Relaxed point defects in Ba3ZnO4 (R-3c)

Each is one defect in a periodic cell, named by the atoms that it adds and removes. Nearby atoms may have rearranged, and its site needn't be the most stable one. Unless it was free, the lattice is the bulk crystal's, which may come from another functional.

One interstitial O atom (Ba24O33Zn8), relaxed in r2SCAN with the lattice free:
65
Lattice="7.9265 4.5764 -5.514 7.9265 -4.5764 5.514 0 -9.1527 -5.514" pbc="T T T"
Ba 6.35 -7.415 -6.865
O 8.907 -6.24 -6.897
Zn 7.976 -4.604 -6.878
Ba 11.21 -4.619 -6.875
O 8.917 -2.977 -6.922
Ba 6.421 -1.713 -6.898
O 6.105 -4.654 -6.809
O 3.039 -8.501 -4.174
O 10.96 -8.526 -4.183
Ba 0.716 -6.906 -4.157
O 13.802 -6.869 -4.183
O 10.946 -5.237 -4.183
Ba 9.595 -2.822 -4.157
O 9.814 -0.012 -4.174
Ba 5.593 -9.702 -4.135
Ba 13.53 -9.653 -4.103
Zn 3.975 -6.876 -4.128
O 5.858 -6.878 -4.102
Ba 8.685 -6.898 -4.103
O 3.056 -5.231 -4.134
Ba 5.698 -4.121 -4.133
Ba 13.493 -4.079 -4.103
O 6.974 -1.632 -4.134
Zn 7.939 -0.014 -4.128
Ba 4.692 0.1 -4.133
O 7 1.618 -4.102
Ba 9.578 2.8 -4.135
Zn 11.903 -6.877 -3.989
O 7.921 -4.585 -2.803
O 11.903 -6.877 -1.679
Ba 6.278 -11.982 -1.361
O 8.846 -10.818 -1.408
Ba 11.189 -9.288 -1.384
O 6.026 -9.177 -1.383
Zn 7.908 -9.189 -1.364
Ba 6.287 -6.376 -1.351
Ba 2.38 -5.122 -1.395
Ba 10.172 -5.054 -1.384
O 4.918 -3.928 -1.396
O 2.096 -2.303 -1.396
Zn 3.976 -2.301 -1.397
Ba 7.218 -2.273 -1.395
O 10.018 -2.26 -1.408
Zn 11.898 -2.261 -1.364
Ba 15.145 -2.264 -1.351
O 4.914 -0.672 -1.396
O 12.849 -0.638 -1.383
Ba 2.331 0.493 -1.395
Ba 10.294 0.547 -1.361
O 8.801 -7.544 -1.295
O 12.877 -3.857 -1.295
O 11.903 -6.877 -0.183
O 3.983 -6.872 0.003
O 0.014 -0.021 0.003
O 7.932 -0.009 0.003
O 7.002 -2.965 1.34
Ba 9.465 -7.458 1.381
O 6.998 -6.218 1.412
Ba 4.685 -4.576 1.379
Zn 7.941 -4.588 1.386
O 9.825 -4.615 1.38
Ba 9.545 -1.751 1.357
O 7.952 -9.151 2.711
O 3.976 -2.301 2.707
O 11.909 -2.319 2.711
